Relaxed structures: R-3m KDyS2(10-11) on P42/mnm SnO2(100)

2 cells of KDyS2(10-11) on 4 of SnO2(100), with [01-1-1] along [01-2]; the film is strained by +4.6% and −1.6% in the plane and −0.6% along its normal. The learned potential PET-MAD placed the film on the substrate, for up to three pairs of terminations. DFT then relaxed up to 6 Å on each side of the interface, with the rest of the substrate held and the rest of the film rigid, and the same atoms of each slab alone.

The interface (12 Dy, 12 K, 64 O, 24 S and 32 Sn atoms), relaxed in r2SCAN+rVV10:
144
Lattice="6.4097 4.7519 0 -6.4097 4.7519 0 0 0 53.76" pbc="T T F"
O -0.001 1.725 7.035
O -3.206 6.477 7.035
O -0.001 6.477 7.035
O 3.204 6.477 7.035
Sn -1.603 2.321 8.069
Sn 1.601 2.321 8.069
Sn -1.604 7.073 8.069
Sn 1.601 7.073 8.069
O -3.205 3.425 8.929
O 0 3.425 8.929
O 3.205 3.425 8.929
O 0 8.177 8.929
O -4.809 5.725 9.586
O -1.604 5.725 9.586
O 1.601 5.725 9.586
O 4.806 5.725 9.586
Sn -0.001 0.005 10.471
Sn -3.206 4.757 10.471
Sn -0.001 4.757 10.471
Sn 3.203 4.757 10.471
O -4.809 3.822 11.379
O -1.604 3.822 11.379
O 1.601 3.822 11.379
O 4.806 3.822 11.379
O 0 1.451 11.93
O -3.205 6.203 11.93
O 0 6.203 11.93
O 3.205 6.203 11.93
Sn -1.602 2.376 12.843
Sn 1.602 2.376 12.843
Sn -1.602 7.128 12.843
Sn 1.602 7.128 12.843
O -3.205 3.299 13.767
O 0 3.3 13.767
O 3.205 3.299 13.767
O 0 8.052 13.767
O -4.807 5.676 14.296
O -1.602 5.676 14.296
O 1.602 5.675 14.296
O 4.807 5.676 14.296
Sn 0 0 15.219
Sn -3.205 4.752 15.219
Sn 0 4.752 15.219
Sn 3.205 4.752 15.219
O -4.807 3.828 16.143
O -1.602 3.828 16.143
O 1.602 3.828 16.143
O 4.807 3.828 16.143
O 0 1.452 16.672
O -3.205 6.204 16.672
O 0 6.204 16.672
O 3.205 6.204 16.672
Sn -1.602 2.376 17.595
Sn 1.602 2.376 17.595
Sn -1.602 7.128 17.595
Sn 1.602 7.128 17.595
O -3.205 3.299 18.519
O 0 3.3 18.519
O 3.205 3.299 18.519
O 0 8.052 18.519
O -4.807 5.676 19.047
O -1.602 5.676 19.047
O 1.602 5.675 19.047
O 4.807 5.676 19.047
Sn 0 0 19.971
Sn -3.205 4.752 19.971
Sn 0 4.752 19.971
Sn 3.205 4.752 19.971
O -4.817 3.828 20.926
O 1.601 3.838 20.872
O 4.825 3.811 20.897
O -1.608 3.863 20.889
O -0.05 1.491 21.375
O -3.168 6.217 21.365
O 3.15 6.226 21.426
O 0.065 6.172 21.478
Sn -1.671 2.445 22.323
Sn 1.598 2.375 22.257
Sn -1.558 7.05 22.336
Sn 1.616 7.125 22.461
O 3.262 3.27 23.144
O -0.03 3.265 23.228
O -3.26 3.371 23.346
O -0.006 8.01 23.39
O -4.783 5.605 23.542
O 4.662 5.73 23.682
O -1.499 5.651 23.871
O 1.609 5.694 24.133
Sn -0.094 0.225 24.48
Sn 3.16 4.455 24.751
Sn -3.214 4.97 24.813
Sn -0.003 4.408 24.919
O 1.664 3.197 25.309
O -1.826 3.688 25.685
O 4.856 4.326 25.762
O -5.092 4.907 25.911
K 0.349 7.418 26.559
S -2.551 6.452 26.777
S 0.601 4.689 27.361
Dy 1.345 1.88 27.59
Dy -1.961 4.056 27.956
S -1.182 1.618 28.676
S -4.509 4.044 28.814
K -1.264 8.123 29.438
K 2.159 5.786 29.639
S 2.065 2.691 30.199
S -1.163 5.08 30.372
Dy -0.519 2.549 31.221
Dy -3.764 4.951 31.248
S -3.153 2.399 32.129
S -6.358 4.775 32.129
K 3.301 4.121 32.94
K 0.096 6.497 32.94
S 0.145 3.465 33.751
S -3.06 5.841 33.751
Dy 0.72 0.93 34.648
Dy -2.485 3.306 34.648
S 4.501 5.521 35.544
S 1.297 7.897 35.544
K 1.341 4.867 36.355
K -1.864 7.243 36.355
S 1.389 1.835 37.166
S -1.815 4.211 37.166
Dy -1.24 1.676 38.063
Dy -4.445 4.052 38.063
S 2.541 6.267 38.959
S -0.663 8.643 38.959
K 2.586 3.237 39.77
K -0.619 5.613 39.77
S -0.571 2.581 40.58
S -3.776 4.957 40.58
Dy 0.02 0.044 41.477
Dy -3.167 2.434 41.484
S 3.772 4.592 42.292
S 0.593 6.963 42.283
K 0.642 3.875 43.3
K -2.676 6.286 43.332
S 0.613 0.834 44.027
S -2.513 3.232 44.099
Dy 1.163 7.74 44.74
Dy 4.339 5.292 44.776
S 1.904 5.422 45.8
S -1.27 7.737 45.787
K -0.961 4.851 46.672

The strained slab of R-3m KDyS2(10-11) alone (12 Dy, 12 K and 24 S atoms), relaxed in r2SCAN+rVV10:
48
Lattice="6.4097 4.7519 0 -6.4097 4.7519 0 0 0 34.56" pbc="T T F"
K 0.441 7.252 6.964
S 0.736 4.363 7.86
S -2.431 6.688 7.856
Dy 1.542 2.064 8.895
Dy -1.687 4.375 8.923
S -1.137 1.774 9.625
S -4.423 4.126 9.551
K 2.171 5.819 10.295
K -1.156 8.234 10.346
S 2.112 2.766 11.358
S -1.121 5.147 11.365
Dy -0.549 2.561 12.175
Dy -3.769 4.923 12.173
S -3.158 2.402 13.062
S -6.363 4.778 13.062
K 3.296 4.123 13.873
K 0.091 6.499 13.873
S 0.14 3.468 14.683
S -3.065 5.844 14.683
Dy 0.715 0.933 15.58
Dy -2.49 3.309 15.58
S 4.496 5.524 16.477
S 1.291 7.9 16.477
K 1.336 4.87 17.287
K -1.869 7.246 17.287
S 1.384 1.838 18.098
S -1.821 4.214 18.098
Dy -1.246 1.679 18.995
Dy -4.45 4.055 18.995
S 2.536 6.27 19.892
S -0.669 8.646 19.892
K 2.58 3.24 20.702
K -0.624 5.616 20.702
S -0.576 2.584 21.513
S -3.781 4.96 21.513
Dy 0.015 0.046 22.409
Dy -3.172 2.437 22.416
S 3.767 4.595 23.224
S 0.588 6.966 23.216
K 0.637 3.877 24.233
K -2.681 6.289 24.265
S 0.608 0.836 24.959
S -2.518 3.234 25.032
Dy 4.334 5.294 25.708
Dy 1.158 7.743 25.672
S 1.899 5.424 26.733
S -1.275 7.74 26.719
K -0.966 4.854 27.604
